Relaxed surfaces of CrNbMo2O10 (P21/m)

Miller indices refer to the conventional cell with roughly a = 6.5 Å, b = 7.1 Å, c = 7.7 Å, beta = 92.0°. A slab's termination, or an adsorbate's site, needn't be the most stable one. Unless it was free, the lattice is the bulk crystal's, which may come from another functional.

A (001) slab with OH added as an adsorbate (2 Cr, 1 H, 4 Mo, 2 Nb and 21 O atoms, net moment 1 μB), relaxed in r2SCAN+U with the first 9 atoms held:
30
Lattice="6.5355 0 0 0 7.1005 0 0 0 21.2499" pbc="T T F"
O 3.135 1.777 6.099
O 1.136 3.745 6.505
O 1.138 6.908 6.505
O 5.88 1.775 6.566
Cr 1.276 1.776 6.696
O 5.382 5.328 6.712
Mo 0.637 5.327 7.207
Mo 4.337 1.776 7.4
O 2.622 5.325 7.993
O 4.402 0.255 8.332
O 4.407 3.301 8.322
O 2.03 1.783 8.391
Nb 4.336 5.327 8.475
O 0.072 5.329 8.885
O 6.169 1.782 9.817
Nb 1.895 1.785 10.28
O 1.834 3.798 10.367
O 4.244 5.315 10.384
O 1.859 6.872 10.369
O 3.612 1.804 10.726
Mo 1.875 5.333 11.269
Mo 5.577 1.777 11.476
O 0.817 1.773 12.007
O 0.316 5.34 12.032
O 5.06 0.177 12.114
O 5.071 3.381 12.156
Cr 4.924 5.307 12.236
O 3.013 5.318 12.636
O 5.212 5.35 13.984
H 4.361 5.342 14.45

A (001) slab with OH added as an adsorbate (2 Cr, 1 H, 4 Mo, 2 Nb and 21 O atoms, net moment 1 μB), relaxed in r2SCAN+U with the first 9 atoms held:
30
Lattice="6.5355 0 0 0 7.1005 0 0 0 21.2499" pbc="T T F"
O 3.135 1.777 6.099
O 1.136 3.745 6.505
O 1.138 6.908 6.505
O 5.88 1.775 6.566
Cr 1.276 1.776 6.696
O 5.382 5.328 6.712
Mo 0.637 5.327 7.207
Mo 4.337 1.776 7.4
O 2.622 5.325 7.993
O 4.4 0.249 8.321
O 4.411 3.3 8.329
O 2.04 1.758 8.385
Nb 4.335 5.326 8.476
O 0.068 5.337 8.884
O 6.19 1.721 9.799
Nb 1.912 1.762 10.273
O 1.841 3.781 10.301
O 4.243 5.323 10.388
O 1.862 6.861 10.409
O 3.632 1.802 10.709
Mo 1.864 5.284 11.251
Mo 5.593 1.747 11.458
O 0.832 1.82 11.991
O 0.299 5.258 12.002
O 5.104 0.177 12.08
O 5.042 3.355 12.196
Cr 4.917 5.19 12.221
O 2.992 5.209 12.618
O 5.155 5.478 13.953
H 4.308 5.377 14.413

A (001) slab with O added as an adsorbate (2 Cr, 4 Mo, 2 Nb and 21 O atoms), relaxed in r2SCAN+U with the first 9 atoms held:
29
Lattice="6.5355 0 0 0 7.1005 0 0 0 21.2499" pbc="T T F"
O 3.135 1.777 6.099
O 1.136 3.745 6.505
O 1.138 6.908 6.505
O 5.88 1.775 6.566
Cr 1.276 1.776 6.696
O 5.382 5.328 6.712
Mo 0.637 5.327 7.207
Mo 4.337 1.776 7.4
O 2.622 5.325 7.993
O 4.407 0.265 8.344
O 4.435 3.282 8.343
O 2 1.77 8.41
Nb 4.335 5.327 8.478
O 0.068 5.358 8.884
O 6.227 1.56 10.174
Nb 1.901 1.797 10.285
O 1.725 3.804 10.349
O 4.207 5.262 10.351
O 1.829 6.907 10.559
O 3.607 1.829 10.773
Mo 1.702 5.299 11.341
Mo 5.46 1.679 11.776
O 0.142 5.316 12.106
Cr 4.757 5.26 12.137
O 0.98 2.268 12.206
O 4.719 0.096 12.345
O 4.957 3.281 12.427
O 2.867 5.17 12.646
O 0.405 1.122 12.855

A (001) slab with O added as an adsorbate (2 Cr, 4 Mo, 2 Nb and 21 O atoms, net moment 2 μB), relaxed in r2SCAN+U with the first 9 atoms held:
29
Lattice="6.5355 0 0 0 7.1005 0 0 0 21.2499" pbc="T T F"
O 3.135 1.777 6.099
O 1.136 3.745 6.505
O 1.138 6.908 6.505
O 5.88 1.775 6.566
Cr 1.276 1.776 6.696
O 5.382 5.328 6.712
Mo 0.637 5.327 7.207
Mo 4.337 1.776 7.4
O 2.622 5.325 7.993
O 4.41 0.258 8.335
O 4.413 3.295 8.334
O 2.053 1.777 8.39
Nb 4.331 5.326 8.488
O 0.068 5.327 8.885
O 6.21 1.776 9.815
Nb 1.959 1.776 10.276
O 1.882 3.778 10.339
O 1.882 6.876 10.336
O 4.191 5.327 10.383
O 3.67 1.776 10.759
Mo 1.981 5.327 11.216
Mo 5.638 1.777 11.469
O 0.874 1.774 11.997
O 0.37 5.329 11.964
O 5.165 0.146 12.12
O 5.168 3.407 12.118
Cr 5.07 5.328 12.344
O 3.07 5.327 12.595
O 5.159 5.326 13.884

A (001) slab with O2H added as an adsorbate (2 Cr, 1 H, 4 Mo, 2 Nb and 22 O atoms, net moment 1 μB), relaxed in r2SCAN+U with the first 9 atoms held:
31
Lattice="6.5355 0 0 0 7.1005 0 0 0 21.2499" pbc="T T F"
O 3.135 1.777 6.099
O 1.136 3.745 6.505
O 1.138 6.908 6.505
O 5.88 1.775 6.566
Cr 1.276 1.776 6.696
O 5.382 5.328 6.712
Mo 0.637 5.327 7.207
Mo 4.337 1.776 7.4
O 2.622 5.325 7.993
O 4.405 0.253 8.332
O 4.407 3.303 8.319
O 2.029 1.79 8.392
Nb 4.338 5.328 8.465
O 0.068 5.325 8.883
O 6.177 1.795 9.841
Nb 1.899 1.789 10.285
O 1.866 6.876 10.339
O 1.844 3.804 10.363
O 4.249 5.315 10.378
O 3.62 1.805 10.737
Mo 1.867 5.346 11.249
Mo 5.579 1.784 11.507
O 0.841 1.771 12.013
O 0.29 5.362 11.991
O 5.054 0.216 12.207
O 5.08 3.355 12.233
Cr 4.908 5.323 12.181
O 2.995 5.347 12.619
O 5.157 5.323 14.066
O 6.217 4.598 14.512
H 6.115 4.667 15.476

A (001) slab with O2H added as an adsorbate (2 Cr, 1 H, 4 Mo, 2 Nb and 22 O atoms, net moment 1 μB), relaxed in r2SCAN+U with the first 9 atoms held:
31
Lattice="6.5355 0 0 0 7.1005 0 0 0 21.2499" pbc="T T F"
O 3.135 1.777 6.099
O 1.136 3.745 6.505
O 1.138 6.908 6.505
O 5.88 1.775 6.566
Cr 1.276 1.776 6.696
O 5.382 5.328 6.712
Mo 0.637 5.327 7.207
Mo 4.337 1.776 7.4
O 2.622 5.325 7.993
O 4.406 0.259 8.331
O 4.403 3.295 8.329
O 2.018 1.78 8.407
Nb 4.337 5.326 8.465
O 0.071 5.316 8.883
O 6.175 1.795 9.872
Nb 1.921 1.766 10.296
O 1.865 3.774 10.401
O 4.237 5.337 10.357
O 1.852 6.864 10.365
O 3.643 1.747 10.771
Mo 1.896 5.328 11.279
Mo 5.6 1.795 11.539
O 0.849 1.757 12.035
O 0.331 5.347 12.041
Cr 4.932 5.324 12.16
O 5.109 3.347 12.253
O 5.085 0.236 12.38
O 3.029 5.335 12.636
H 5.241 0.039 13.884
O 5.278 5.335 14.229
O 5.349 6.548 14.727

A (001) slab with O2H added as an adsorbate (2 Cr, 1 H, 4 Mo, 2 Nb and 22 O atoms, net moment 1 μB), relaxed in r2SCAN+U with the first 9 atoms held:
31
Lattice="6.5355 0 0 0 7.1005 0 0 0 21.2499" pbc="T T F"
O 3.135 1.777 6.099
O 1.136 3.745 6.505
O 1.138 6.908 6.505
O 5.88 1.775 6.566
Cr 1.276 1.776 6.696
O 5.382 5.328 6.712
Mo 0.637 5.327 7.207
Mo 4.337 1.776 7.4
O 2.622 5.325 7.993
O 4.405 0.257 8.328
O 4.403 3.295 8.332
O 2.02 1.778 8.403
Nb 4.335 5.325 8.469
O 0.072 5.32 8.884
O 6.159 1.785 9.88
Nb 1.915 1.765 10.291
O 1.844 6.866 10.337
O 1.855 3.769 10.378
O 4.236 5.339 10.363
O 3.63 1.745 10.772
Mo 1.868 5.329 11.245
Mo 5.594 1.792 11.55
O 0.842 1.752 12.037
O 0.297 5.349 11.987
Cr 4.905 5.326 12.184
O 5.091 3.347 12.254
O 5.062 0.237 12.387
O 2.988 5.345 12.613
H 5.143 0.027 13.931
O 5.213 5.306 14.136
O 5.213 6.486 14.728

A (001) slab (2 Cr, 4 Mo, 2 Nb and 20 O atoms), relaxed in r2SCAN+U with the first 9 atoms held:
28
Lattice="6.5355 0 0 0 7.1005 0 0 0 21.2499" pbc="T T F"
O 3.135 1.777 6.099
O 1.136 3.745 6.505
O 1.138 6.908 6.505
O 5.88 1.775 6.566
Cr 1.276 1.776 6.696
O 5.382 5.328 6.712
Mo 0.637 5.327 7.207
Mo 4.337 1.776 7.4
O 2.622 5.325 7.993
O 4.411 0.254 8.326
O 4.413 3.298 8.326
O 2.035 1.777 8.404
Nb 4.338 5.326 8.443
O 0.068 5.327 8.879
O 6.204 1.777 9.87
Nb 1.936 1.776 10.306
O 4.238 5.326 10.346
O 1.861 3.804 10.424
O 1.863 6.849 10.423
O 3.653 1.777 10.756
Mo 1.936 5.327 11.349
Mo 5.635 1.776 11.542
O 0.892 1.775 12.034
Cr 4.997 5.327 12.053
O 5.135 0.195 12.245
O 5.137 3.358 12.245
O 0.393 5.328 12.182
O 3.137 5.326 12.651
